Relaxed point defects in ClRbKAgSe (P63mc)

Each is one defect in a periodic cell, named by the atoms that it adds and removes. Nearby atoms may have rearranged, and its site needn't be the most stable one. Unless it was free, the lattice is the bulk crystal's, which may come from another functional.

One Cl vacancy (Ag14Cl13K14Rb14Se14, charge +1), relaxed in r2SCAN+rVV10:
69
Lattice="9.0577 7.8442 0 -2.2644 11.7663 0 0 0 16.7037" pbc="T T T"
Cl 2.237 3.889 0.021
Cl 4.577 7.841 0.023
Cl -0.017 7.892 0.02
Cl 6.819 11.727 0.035
Cl 2.215 11.771 0.034
Cl 4.556 15.734 0.034
Rb 4.509 5.226 1.985
Rb 0.007 5.257 1.984
Rb 2.285 9.142 1.984
Rb 4.53 13.077 1.974
Rb 6.708 9.203 2.052
Rb 0.092 13.135 2.053
Rb 6.799 16.896 2.053
Se 0.001 2.617 4.35
Se 6.797 6.543 4.35
Se -0.002 10.466 4.346
Ag 2.253 3.945 4.448
Se 2.267 6.542 4.413
Ag 0.005 7.857 4.448
Ag 4.515 7.853 4.446
Ag 9.05 7.859 4.382
Se 4.533 10.466 4.42
Ag 2.265 11.771 4.442
Ag 6.791 11.792 4.439
Se 2.266 14.385 4.426
Se 6.795 14.388 4.425
Ag 4.512 15.699 4.439
K -0.004 5.234 6.677
K 4.529 5.23 6.676
K 2.269 9.16 6.676
K 6.804 9.157 6.663
K -0.004 13.069 6.663
K 4.53 13.077 6.682
K 6.789 17.012 6.662
Cl 0 0.004 8.367
Cl 2.253 3.91 8.367
Cl 4.547 7.847 8.366
Cl -0.009 7.864 8.366
Cl 2.256 11.767 8.377
Cl 6.8 11.763 8.377
Cl 4.531 15.702 8.376
Rb -0.001 2.597 10.314
Rb 2.263 6.539 10.276
Rb 6.81 6.553 10.315
Rb -0.02 10.472 10.313
Rb 4.537 10.457 10.298
Rb 2.256 14.381 10.297
Rb 6.792 14.393 10.298
Ag 2.281 3.921 12.735
Se -0.003 5.235 12.714
Se 4.525 5.232 12.713
Ag 0.007 7.828 12.732
Ag 4.528 7.849 12.734
Se 2.266 9.154 12.717
Ag 2.284 11.768 12.732
Ag 6.786 11.764 12.737
Se 4.528 13.078 12.747
Ag 4.539 15.673 12.737
Se 6.8 9.149 12.827
Ag -2.253 11.761 12.828
Se -0.004 13.074 12.821
Se 6.794 17.005 12.821
K -0.003 2.764 14.915
K 6.668 6.463 14.914
K 0.124 10.395 14.915
K 2.265 6.538 15.005
K 4.518 10.471 15.006
K 2.277 14.389 15.004
K 6.793 14.37 15.004

One Cl vacancy (Ag14Cl13K14Rb14Se14, charge -1), relaxed in r2SCAN+rVV10:
69
Lattice="9.0577 7.8442 0 -2.2644 11.7663 0 0 0 16.7037" pbc="T T T"
Cl 2.28 3.951 0.026
Cl 0.014 7.822 0.027
Cl 4.498 7.845 0.025
Cl 2.296 11.767 0.031
Cl 6.783 11.793 0.029
Cl 4.514 15.666 0.032
Rb 0.004 5.223 1.983
Rb 4.535 5.235 1.985
Rb 2.258 9.154 1.986
Rb 6.781 9.16 1.962
Rb 0.013 13.079 1.962
Rb 4.533 13.074 1.995
Rb 6.794 16.987 1.965
Ag 9.054 7.848 4.33
Se 0.008 2.621 4.403
Ag 2.264 3.928 4.43
Se 2.268 6.536 4.423
Se 6.788 6.533 4.409
Ag -0.004 7.845 4.429
Ag 4.526 7.852 4.429
Se 0.007 10.452 4.404
Se 4.529 10.463 4.436
Ag 2.257 11.771 4.431
Ag 6.796 11.768 4.435
Se 2.271 14.381 4.425
Se 6.796 14.376 4.423
Ag 4.526 15.693 4.436
K 6.813 9.144 6.643
K -0.014 13.065 6.642
K 6.794 17.015 6.643
K -0.003 5.234 6.666
K 4.529 5.227 6.666
K 2.269 9.155 6.666
K 4.528 13.074 6.671
Cl 0.001 0.001 8.377
Cl 2.253 3.91 8.38
Cl 4.547 7.843 8.38
Cl -0.005 7.862 8.38
Cl 2.25 11.765 8.384
Cl 6.801 11.755 8.385
Cl 4.537 15.702 8.384
Rb 0 2.584 10.347
Rb 2.264 6.54 10.31
Rb 6.822 6.555 10.347
Rb -0.031 10.476 10.348
Rb 4.528 10.46 10.32
Rb 2.265 14.38 10.318
Rb 6.793 14.382 10.318
Ag 2.275 3.922 12.74
Se 0.001 5.234 12.728
Se 4.525 5.238 12.726
Ag -0.007 7.842 12.746
Ag 4.534 7.85 12.749
Se 2.259 9.15 12.723
Se 4.525 13.076 12.739
Ag 4.527 15.682 12.749
Se 6.786 9.164 12.761
Ag 2.268 11.762 12.753
Ag 6.797 11.771 12.75
Se 0.007 13.083 12.756
Se 6.783 16.99 12.762
Ag -2.261 11.764 12.948
K 0.003 2.664 15.005
K 2.261 6.539 14.986
K 6.751 6.515 15.008
K 0.042 10.436 15.01
K 4.538 10.458 14.998
K 2.257 14.379 14.999
K 6.789 14.392 15

One Cl vacancy (Ag14Cl13K14Rb14Se14, atomic moments summing to 0.4 μB), relaxed in r2SCAN+rVV10:
69
Lattice="9.0577 7.8442 0 -2.2644 11.7663 0 0 0 16.7037" pbc="T T T"
Cl 2.271 3.949 0.014
Cl 0.01 7.844 0.013
Cl 4.517 7.854 0.012
Cl 2.281 11.779 0.022
Cl 6.791 11.793 0.02
Cl 4.523 15.69 0.019
Rb 0.007 5.241 1.969
Rb 4.532 5.243 1.969
Rb 2.266 9.162 1.968
Rb 6.786 9.17 1.955
Rb 0.016 13.093 1.958
Rb 4.532 13.085 1.972
Rb 6.797 16.993 1.958
Ag -0.004 0.018 4.355
Se 0.005 2.629 4.384
Ag 2.26 3.944 4.42
Se 2.269 6.549 4.408
Se 6.793 6.547 4.385
Ag -0.003 7.86 4.422
Ag 4.525 7.865 4.421
Se 0.005 10.466 4.384
Se 4.534 10.473 4.409
Ag 2.26 11.781 4.42
Ag 6.794 11.788 4.42
Se 2.267 14.39 4.409
Se 6.795 14.393 4.407
Ag 4.52 15.707 4.423
K 6.81 9.157 6.642
K -0.01 13.076 6.641
K 6.793 17.024 6.641
K -0.002 5.239 6.661
K 4.528 5.237 6.659
K 2.271 9.166 6.661
K 4.529 13.08 6.665
Cl 0.001 0.01 8.36
Cl 2.255 3.919 8.363
Cl -0.006 7.871 8.362
Cl 4.548 7.852 8.363
Cl 2.251 11.775 8.37
Cl 6.8 11.767 8.37
Cl 4.536 15.711 8.367
Rb 0 2.601 10.321
Rb 2.264 6.55 10.29
Rb 6.817 6.563 10.321
Rb -0.025 10.484 10.323
Rb 4.531 10.466 10.301
Rb 2.26 14.392 10.299
Rb 6.795 14.399 10.302
Ag 2.277 3.93 12.738
Se 0 5.242 12.722
Se 4.528 5.247 12.722
Ag -0.001 7.847 12.743
Ag 4.535 7.858 12.743
Se 2.261 9.163 12.724
Ag 2.275 11.772 12.745
Ag 6.795 11.779 12.742
Se 4.527 13.089 12.729
Ag 4.535 15.692 12.744
Se 6.791 9.171 12.759
Se 0.006 13.091 12.758
Se 6.79 17.007 12.758
Ag 0.01 0.011 12.861
K 0 2.675 14.991
K 2.264 6.548 14.988
K 6.758 6.528 14.995
K 0.039 10.45 14.999
K 4.535 10.474 14.998
K 2.261 14.391 14.998
K 6.791 14.397 14.996
